Relaxed structures: NaCaLuH6

One point defect at a time was put into NaCaLuH6: Na-on-Ca antisite; Na-on-Lu antisite; O interstitial. The perfect cell has 54 atoms. Its lattice was held, and the atoms relaxed.

A neutral Na-on-Ca antisite in NaCaLuH6 (P-6), 54-atom cell, relaxed in r2SCAN:
{"group": "R3", "cell": {"a": 9.957, "c": 20.294}, "sites": [["Ca", "3a", 0, 0, 0.1676], ["Ca", "3a", 0, 0, 0.3347], ["Ca", "3a", 0, 0, 0.5036], ["Ca", "3a", 0, 0, 0.8287], ["Ca", "3a", 0, 0, 0.9988], ["H", "9b", 0.0798, 0.8911, 0.0839], ["H", "9b", 0.0807, 0.8919, 0.9147], ["H", "9b", 0.0841, 0.8932, 0.2512], ["H", "9b", 0.0855, 0.8838, 0.7519], ["H", "9b", 0.0857, 0.8953, 0.4178], ["H", "9b", 0.0864, 0.8852, 0.5806], ["H", "9b", 0.1473, 0.4046, 0.3336], ["H", "9b", 0.1531, 0.4097, 0.4984], ["H", "9b", 0.1553, 0.4057, 0.1675], ["H", "9b", 0.1567, 0.412, 0.6662], ["H", "9b", 0.1569, 0.4105, 0.8342], ["H", "9b", 0.1593, 0.404, 0.0003], ["Lu", "9b", 0.0006, 0.3297, 0.0833], ["Lu", "9b", 0.0014, 0.3317, 0.9167], ["Na", "3a", 0, 0, 0.6664], ["Na", "9b", 0.0007, 0.679, 0.6665], ["Na", "9b", 0.0027, 0.6674, 0.4999]]}

A neutral Na-on-Ca antisite in NaCaLuH6 (P-6), 54-atom cell, relaxed in PBEsol:
{"group": "R3", "cell": {"a": 9.872, "c": 20.18}, "sites": [["Ca", "3a", 0, 0, 0.1676], ["Ca", "3a", 0, 0, 0.3347], ["Ca", "3a", 0, 0, 0.5034], ["Ca", "3a", 0, 0, 0.8289], ["Ca", "3a", 0, 0, 0.9989], ["H", "9b", 0.0788, 0.8911, 0.0839], ["H", "9b", 0.0798, 0.892, 0.9147], ["H", "9b", 0.0839, 0.8939, 0.2511], ["H", "9b", 0.0853, 0.8842, 0.752], ["H", "9b", 0.0854, 0.896, 0.4179], ["H", "9b", 0.0861, 0.8855, 0.5804], ["H", "9b", 0.146, 0.4044, 0.3336], ["H", "9b", 0.1521, 0.41, 0.4985], ["H", "9b", 0.1543, 0.4059, 0.1676], ["H", "9b", 0.1556, 0.4121, 0.6663], ["H", "9b", 0.156, 0.4106, 0.8341], ["H", "9b", 0.1584, 0.4039, 0.0003], ["Lu", "9b", 0.0008, 0.3297, 0.0833], ["Lu", "9b", 0.0016, 0.3316, 0.9167], ["Na", "3a", 0, 0, 0.6664], ["Na", "9b", 0.0006, 0.6789, 0.6665], ["Na", "9b", 0.0027, 0.6675, 0.4999]]}

A neutral Na-on-Lu antisite in NaCaLuH6 (P-6), 54-atom cell, relaxed in r2SCAN:
{"group": "R3", "cell": {"a": 9.957, "c": 20.294}, "sites": [["Ca", "9b", 0.0006, 0.6629, 0.8336], ["Ca", "9b", 0.0064, 0.6689, 0], ["H", "9b", 0.0345, 0.5297, 0.4158], ["H", "9b", 0.0786, 0.552, 0.5829], ["H", "9b", 0.0801, 0.5577, 0.252], ["H", "9b", 0.0827, 0.552, 0.7496], ["H", "9b", 0.0863, 0.5647, 0.0846], ["H", "9b", 0.0891, 0.5649, 0.9159], ["H", "9b", 0.1513, 0.0755, 0.9981], ["H", "9b", 0.1515, 0.071, 0.1669], ["H", "9b", 0.1541, 0.0681, 0.3344], ["H", "9b", 0.1562, 0.0716, 0.502], ["H", "9b", 0.1668, 0.0845, 0.8391], ["H", "9b", 0.1712, 0.0835, 0.6591], ["Lu", "3a", 0, 0, 0.0828], ["Lu", "3a", 0, 0, 0.2512], ["Lu", "3a", 0, 0, 0.4185], ["Lu", "3a", 0, 0, 0.586], ["Lu", "3a", 0, 0, 0.9137], ["Na", "3a", 0, 0, 0.749], ["Na", "9b", 0.0006, 0.3305, 0.8321], ["Na", "9b", 0.0044, 0.3337, 0.6669]]}

A neutral Na-on-Lu antisite in NaCaLuH6 (P-6), 54-atom cell, relaxed in PBEsol:
{"group": "R3", "cell": {"a": 9.872, "c": 20.18}, "sites": [["Ca", "9b", 0.0008, 0.6613, 0.8338], ["Ca", "9b", 0.0069, 0.6696, 0.0001], ["H", "9b", 0.0146, 0.5186, 0.4159], ["H", "9b", 0.0786, 0.5525, 0.5826], ["H", "9b", 0.0796, 0.5584, 0.252], ["H", "9b", 0.0811, 0.5503, 0.7496], ["H", "9b", 0.086, 0.5656, 0.0848], ["H", "9b", 0.0883, 0.5642, 0.9163], ["H", "9b", 0.1492, 0.076, 0.9977], ["H", "9b", 0.1499, 0.0702, 0.1674], ["H", "9b", 0.1531, 0.0675, 0.3346], ["H", "9b", 0.155, 0.0708, 0.5022], ["H", "9b", 0.1649, 0.0865, 0.8375], ["H", "9b", 0.1696, 0.0836, 0.6605], ["Lu", "3a", 0, 0, 0.0829], ["Lu", "3a", 0, 0, 0.2516], ["Lu", "3a", 0, 0, 0.4187], ["Lu", "3a", 0, 0, 0.586], ["Lu", "3a", 0, 0, 0.9132], ["Na", "3a", 0, 0, 0.7486], ["Na", "9b", 0.0043, 0.3335, 0.6661], ["Na", "9b", 0.0044, 0.3374, 0.4985]]}

A neutral O interstitial in NaCaLuH6 (P-6), 54-atom cell, relaxed in r2SCAN:
55
Lattice="-2.8743 -4.9784 6.7648 5.7486 0 6.7648 -2.8743 4.9784 6.7648" pbc="T T T"
Na -0.001 -0.027 0.095
Na 0.005 -0.027 3.397
H -2.166 -3.168 5.101
H 1.163 -1.522 5.098
H -1.959 -0.33 5.1
H 3.813 -0.29 5.101
H 0.738 1.841 5.104
H -1.653 3.398 5.106
Na 0.007 -0.022 6.682
H -0.65 -2.153 6.8
Ca -2.869 -1.688 6.797
H 2.171 0.508 6.786
H -1.52 1.588 6.786
Ca 0.006 3.301 6.79
Lu -0.003 -3.34 8.482
H -2.152 -3.166 8.491
H 1.23 -1.571 8.471
H -1.933 -0.316 8.494
H 3.823 -0.314 8.475
Lu -2.863 1.637 8.488
Lu 2.894 1.634 8.483
H 0.734 1.816 8.478
H -1.637 3.414 8.482
Na 0.038 -0.042 9.925
H 2.202 0.459 10.124
H 2.262 2.841 10.149
H -0.707 -4.47 10.18
H 1.351 -3.383 10.165
H -0.628 -2.143 10.167
Ca -2.868 -1.678 10.183
Ca 2.879 -1.689 10.164
H -3.592 0.49 10.182
H -1.544 1.596 10.183
H 4.23 1.588 10.188
H -3.525 2.823 10.166
Ca 0.004 3.305 10.175
Lu 0.013 -3.319 11.866
H 1.259 -1.566 11.862
H -1.909 -0.265 11.867
H -0.157 1.176 11.896
Lu 2.837 1.604 11.868
Lu -2.905 1.654 11.866
O 0.591 1.785 11.859
H -1.543 1.59 13.549
Ca 0.006 3.306 13.549
H 1.356 -3.379 13.558
H -0.624 -2.139 13.569
H -3.593 0.492 13.552
H 2.196 0.459 13.608
H 2.259 2.834 13.583
Na 0.035 -0.05 13.863
H -1.956 -0.308 15.245
H 0.728 1.81 15.246
H 1.255 -1.581 15.261
Na 0 -0.023 17.102

A neutral O interstitial in NaCaLuH6 (P-6), 54-atom cell, relaxed in PBEsol:
55
Lattice="-2.8497 -4.9359 6.7267 5.6994 0 6.7267 -2.8497 4.9359 6.7267" pbc="T T T"
Na 0.001 -0.026 0.092
Na 0.004 -0.025 3.379
H 1.16 -1.509 5.069
H -1.948 -0.336 5.071
H 3.776 -0.288 5.072
H 0.731 1.832 5.074
H -1.635 3.363 5.078
Na 0.007 -0.02 6.651
H 2.16 0.509 6.747
H -1.516 1.579 6.746
H -0.643 -2.142 6.764
Ca -2.843 -1.674 6.76
Ca 0.007 3.272 6.75
Lu -0.001 -3.312 8.433
H -2.134 -3.131 8.443
H 1.23 -1.563 8.421
H -1.921 -0.32 8.446
H 3.786 -0.318 8.428
Lu -2.835 1.623 8.441
Lu 2.871 1.619 8.434
H 0.727 1.808 8.428
H -1.613 3.382 8.432
Na 0.041 -0.045 9.881
H -0.694 -4.426 10.122
H 1.332 -3.35 10.106
H -0.623 -2.135 10.108
Ca -2.842 -1.665 10.127
Ca 2.855 -1.676 10.105
H -3.551 0.49 10.124
H 2.194 0.455 10.064
H -1.538 1.586 10.134
H 4.184 1.579 10.133
H -3.495 2.792 10.107
H 2.244 2.81 10.087
Ca 0.006 3.276 10.118
Lu 0.014 -3.29 11.798
H 3.545 -3.135 11.801
H 1.255 -1.55 11.795
H -1.878 -0.255 11.8
H -0.216 1.192 11.84
Lu -2.885 1.643 11.798
Lu 2.802 1.587 11.801
O 0.576 1.768 11.791
H 1.338 -3.347 13.481
H -0.619 -2.132 13.491
H -3.551 0.492 13.474
H 2.188 0.456 13.535
H -1.534 1.578 13.462
H 2.242 2.804 13.51
Ca 0.01 3.278 13.472
Na 0.04 -0.056 13.781
H 1.255 -1.573 15.178
H -1.944 -0.312 15.159
H 0.724 1.802 15.161
Na 0.001 -0.023 17
